Relaxed structures: Li2ZnGeO4

One point defect at a time was put into Li2ZnGeO4: Li vacancy; Ge-on-Zn antisite; Ge vacancy. The perfect cell has 32 atoms. Its lattice was held, and the atoms relaxed.

Li2ZnGeO4 (Pmn21), relaxed in r2SCAN:
{"group": "Pmn2_1", "cell": {"a": 6.229, "b": 5.465, "c": 5.025}, "sites": [["Ge", "2a", 0, 0.6701, 0.9944], ["Li", "4b", 0.249, 0.1663, 0.0002], ["O", "2a", 0, 0.3642, 0.1064], ["O", "2a", 0, 0.6699, 0.6439], ["O", "4b", 0.2307, 0.8248, 0.1094], ["Zn", "2a", 0, 0.3328, 0.4986]]}

Li2ZnGeO4 (Pmn21), relaxed in r2SCAN+D3(BJ):
{"group": "Pmn2_1", "cell": {"a": 6.21, "b": 5.429, "c": 4.996}, "sites": [["Ge", "2a", 0, 0.6707, 0.9944], ["Li", "4b", 0.249, 0.1663, 0.0001], ["O", "2a", 0, 0.3628, 0.1054], ["O", "2a", 0, 0.6708, 0.6425], ["O", "4b", 0.2308, 0.8261, 0.1105], ["Zn", "2a", 0, 0.3312, 0.4988]]}

A neutral Li vacancy in Li2ZnGeO4 (Pmn21), 32-atom cell, spin-polarized, relaxed in r2SCAN:
31
Lattice="0 5.4654 5.0246 0 -5.4654 5.0246 6.2285 0 5.0246" pbc="T T T"
Zn 0.028 -1.802 2.511
Li 1.562 0.902 2.509
O 3.174 -1.853 4.274
O 1.434 1.066 4.405
Li 4.639 -0.902 5.047
Zn 3.101 1.768 5.027
O 0.001 1.811 6.81
O 6.22 1.811 6.81
O 3.124 -3.473 6.999
O 4.564 -0.951 6.992
O 3.117 1.985 6.987
O 1.687 4.502 6.955
O 1.679 -0.937 7.184
Zn 0.003 -1.813 7.542
Li 1.563 0.921 7.526
Li 4.66 0.912 7.544
Ge 3.119 3.659 7.543
Ge 3.143 -1.81 7.576
O 3.182 -1.833 9.349
O 4.783 -4.542 9.5
O 6.11 -2.044 9.455
O 1.434 0.966 9.506
O 4.78 0.961 9.503
O 6.187 3.489 9.521
Li 1.558 -0.91 10.004
Ge 6.213 -3.688 10.08
Li 4.718 -0.874 10.075
Zn 3.103 1.825 10.06
Ge 6.22 1.806 10.075
O 4.556 -0.952 12.008
Li 4.672 0.907 12.559

A neutral Li vacancy in Li2ZnGeO4 (Pmn21), 32-atom cell, spin-polarized, relaxed in PBEsol:
31
Lattice="0 5.4864 5.0345 0 -5.4864 5.0345 6.2173 0 5.0345" pbc="T T T"
Zn 0.027 -1.821 2.523
Li 1.558 0.901 2.509
O 3.174 -1.863 4.289
O 1.442 1.076 4.41
Zn 3.1 1.794 5.04
Li 4.627 -0.901 5.06
O 0 1.818 6.828
O 6.209 1.818 6.828
O 3.116 -3.492 7.008
O 4.561 -0.953 7.006
O 3.112 1.986 6.997
O 1.677 4.518 6.968
O 1.667 -0.935 7.195
Li 1.561 0.924 7.543
Zn 0.003 -1.831 7.554
Ge 3.134 -1.823 7.59
Li 4.652 0.913 7.559
Ge 3.114 3.666 7.562
O 3.169 -1.84 9.372
O 4.766 -4.559 9.519
O 6.108 -2.044 9.473
O 1.439 0.964 9.525
O 4.765 0.959 9.521
O 6.175 3.507 9.532
Li 1.554 -0.912 10.028
Ge 6.202 -3.691 10.097
Li 4.714 -0.882 10.093
Zn 3.097 1.841 10.079
Ge 6.205 1.819 10.095
O 4.555 -0.954 12.029
Li 4.662 0.909 12.586

A neutral Li vacancy in Li2ZnGeO4 (Pmn21), 32-atom cell, spin-polarized, relaxed in r2SCAN+D3(BJ):
31
Lattice="0 5.4292 4.996 0 -5.4292 4.996 6.2096 0 4.996" pbc="T T T"
Zn 0.029 -1.779 2.504
Li 1.558 0.895 2.494
O 3.157 -1.831 4.263
O 1.432 1.041 4.381
Li 4.629 -0.899 5.018
Zn 3.093 1.747 5
O 0.001 1.798 6.779
O 6.203 1.792 6.78
O 4.55 -0.939 6.949
O 1.68 4.48 6.909
O 3.113 -3.46 6.963
O 3.108 1.967 6.954
O 1.674 -0.924 7.115
Zn 0.004 -1.791 7.492
Ge 3.129 -1.796 7.531
Li 1.559 0.917 7.481
Li 4.646 0.907 7.501
Ge 3.107 3.64 7.506
O 3.162 -1.82 9.3
O 4.77 -4.514 9.442
O 6.101 -2.017 9.414
O 4.765 0.948 9.445
O 1.432 0.951 9.444
O 6.172 3.472 9.467
Li 1.552 -0.908 9.948
Ge 6.198 -3.663 10.023
Li 4.696 -0.874 10.016
Zn 3.093 1.806 10.001
Ge 6.203 1.79 10.018
O 4.541 -0.939 11.937
Li 4.658 0.904 12.488

A neutral Ge-on-Zn antisite in Li2ZnGeO4 (Pmn21), 32-atom cell, relaxed in r2SCAN:
32
Lattice="0 5.4654 5.0246 0 -5.4654 5.0246 6.2285 0 5.0246" pbc="T T T"
Zn 0 -1.929 2.518
Li 1.568 0.931 2.507
O 3.153 -1.826 4.256
O 1.441 0.926 4.443
O 0 -1.967 4.49
O 0 3.396 4.573
Li 1.606 -0.92 4.938
Zn 3.085 1.814 5.033
Ge 0 -3.6 5.117
Li 4.68 -0.916 5.07
Ge 0 1.709 5.078
O 1.907 -0.928 6.807
O 0 1.69 6.841
O 0 -3.403 6.904
O 3.172 -3.506 7.001
O 4.651 -0.963 7.011
O 3.057 1.96 7.001
O 1.578 4.503 7.011
Ge 3.205 -1.825 7.526
Li 4.66 0.931 7.532
Ge 3.023 3.64 7.526
Ge 0 -1.52 7.61
Li 1.578 0.853 7.57
O 3.075 -1.826 9.28
O 4.787 0.926 9.468
O 4.806 -4.492 9.605
O 1.422 0.973 9.605
Li 4.623 -0.92 9.962
Li 1.548 -0.916 10.095
Zn 3.144 1.814 10.058
O 4.322 -0.928 11.831
Li 4.65 0.853 12.595

A neutral Ge-on-Zn antisite in Li2ZnGeO4 (Pmn21), 32-atom cell, relaxed in PBEsol:
32
Lattice="0 5.4864 5.0345 0 -5.4864 5.0345 6.2173 0 5.0345" pbc="T T T"
O 0 2.003 1.866
Zn 0 -1.941 2.531
Li 1.56 0.929 2.517
O 3.142 -1.834 4.274
O 0 -1.984 4.505
O 1.443 0.933 4.457
O 0 3.428 4.593
Li 1.596 -0.921 4.954
Zn 3.084 1.828 5.041
Ge 0 -3.639 5.108
Li 4.667 -0.922 5.083
Ge 0 1.732 5.098
O 1.89 -0.899 6.836
O 0 1.695 6.872
O 3.146 -3.51 7.005
O 4.647 -0.963 7.027
O 3.072 1.976 7.005
O 1.57 4.523 7.027
Ge 3.192 -1.825 7.544
Ge 3.025 3.661 7.544
Ge 0 -1.573 7.601
Li 1.593 0.879 7.584
Li 4.657 0.929 7.551
O 3.075 -1.834 9.309
O 4.775 0.933 9.491
O 4.785 -4.527 9.593
O 1.432 0.959 9.593
Li 4.621 -0.921 9.988
Li 1.55 -0.922 10.117
Zn 3.133 1.828 10.075
O 4.328 -0.899 11.871
Li 4.624 0.879 12.619

A neutral Ge-on-Zn antisite in Li2ZnGeO4 (Pmn21), 32-atom cell, relaxed in r2SCAN+D3(BJ):
32
Lattice="0 5.4292 4.996 0 -5.4292 4.996 6.2096 0 4.996" pbc="T T T"
Zn 0 -1.911 2.498
Li 1.561 0.929 2.489
O 3.148 -1.809 4.237
O 1.437 0.913 4.41
O 0 -1.943 4.465
O 0 3.379 4.56
Li 1.6 -0.916 4.902
Li 4.668 -0.909 5.042
Ge 0 1.691 5.05
Zn 3.073 1.793 5.004
Ge 0 -3.574 5.091
O 1.894 -0.923 6.759
O 0 1.671 6.811
O 0 -3.373 6.874
O 3.164 -3.493 6.967
O 4.634 -0.948 6.967
O 3.046 1.936 6.967
O 1.575 4.481 6.967
Ge 3.194 -1.812 7.482
Li 1.572 0.843 7.534
Li 4.648 0.929 7.486
Ge 3.016 3.617 7.482
Ge 0 -1.49 7.574
O 3.061 -1.809 9.233
O 4.773 0.913 9.406
O 4.791 -4.466 9.548
O 1.418 0.964 9.548
Li 4.609 -0.916 9.898
Li 1.541 -0.909 10.038
Zn 3.137 1.793 10
O 4.315 -0.923 11.756
Li 4.638 0.843 12.53

A neutral Ge vacancy in Li2ZnGeO4 (Pmn21), 32-atom cell, spin-polarized, relaxed in r2SCAN:
31
Lattice="0 5.4654 5.0246 0 -5.4654 5.0246 6.2285 0 5.0246" pbc="T T T"
O 0 1.771 2.086
Li 1.616 0.869 2.499
Zn 0 -1.863 2.568
O 3.145 -1.8 4.308
O 0 -1.621 4.463
O 1.444 0.968 4.476
O 0 3.474 4.455
Ge 0 1.811 5.022
Zn 3.12 1.839 5.042
Li 4.73 -0.957 5.075
Li 1.643 -0.87 5.054
O 0 1.826 6.787
O 3.113 -3.468 6.993
O 4.554 -0.985 7
O 1.688 -0.941 6.979
O 3.116 1.998 6.993
O 1.674 4.48 7
Zn 0 -1.801 7.48
Li 1.539 0.931 7.48
Li 4.612 0.869 7.524
Ge 3.105 -1.804 7.572
Ge 3.124 3.662 7.572
O 3.084 -1.8 9.332
O 4.539 -4.683 9.386
O 1.689 0.783 9.386
O 4.784 0.968 9.5
Li 1.499 -0.957 10.099
Li 4.585 -0.87 10.079
Zn 3.109 1.839 10.066
O 4.541 -0.941 12.004
Li 4.689 0.931 12.505

A neutral Ge vacancy in Li2ZnGeO4 (Pmn21), 32-atom cell, spin-polarized, relaxed in PBEsol:
31
Lattice="0 5.4864 5.0345 0 -5.4864 5.0345 6.2173 0 5.0345" pbc="T T T"
O 0 1.777 2.15
Li 1.606 0.873 2.509
Zn 0 -1.893 2.619
O 3.142 -1.818 4.322
O 0 3.507 4.442
O 0 -1.594 4.461
O 1.454 0.981 4.492
Ge 0 1.837 5.02
Zn 3.143 1.833 5.044
Li 1.63 -0.872 5.055
Li 4.722 -0.943 5.08
O 0 1.857 6.796
O 3.106 -3.486 6.993
O 4.558 -0.993 7.019
O 1.675 -0.944 6.988
O 3.111 2 6.994
O 1.659 4.493 7.019
Zn 0 -1.842 7.473
Li 1.535 0.934 7.509
Li 4.611 0.873 7.543
Ge 3.096 -1.818 7.584
Ge 3.121 3.669 7.584
O 4.514 -4.709 9.396
O 3.076 -1.818 9.356
O 1.704 0.777 9.396
O 4.763 0.981 9.526
Li 1.495 -0.943 10.115
Li 4.587 -0.872 10.09
Zn 3.075 1.833 10.078
O 4.542 -0.944 12.022
Li 4.683 0.934 12.544

A neutral Ge vacancy in Li2ZnGeO4 (Pmn21), 32-atom cell, spin-polarized, relaxed in r2SCAN+D3(BJ):
31
Lattice="0 5.4292 4.996 0 -5.4292 4.996 6.2096 0 4.996" pbc="T T T"
O 0 1.758 2.046
Li 1.607 0.864 2.476
Zn 0 -1.859 2.571
O 3.141 -1.781 4.294
O 1.443 0.954 4.439
O 0 3.454 4.416
O 0 -1.626 4.462
Li 1.641 -0.866 5.026
Li 4.727 -0.948 5.049
Ge 0 1.794 4.986
Zn 3.113 1.818 5.013
O 0 1.807 6.748
O 1.686 -0.923 6.936
O 3.104 -3.452 6.96
O 4.548 -0.979 6.963
O 3.106 1.977 6.96
O 1.661 4.451 6.963
Zn 0 -1.784 7.419
Li 1.531 0.929 7.442
Ge 3.096 -1.788 7.532
Li 4.602 0.864 7.472
Ge 3.113 3.641 7.532
O 4.549 -4.643 9.338
O 3.068 -1.781 9.29
O 1.661 0.786 9.338
O 4.767 0.954 9.435
Li 1.482 -0.948 10.045
Li 4.568 -0.866 10.022
Zn 3.096 1.818 10.009
O 4.523 -0.923 11.933
Li 4.678 0.929 12.438
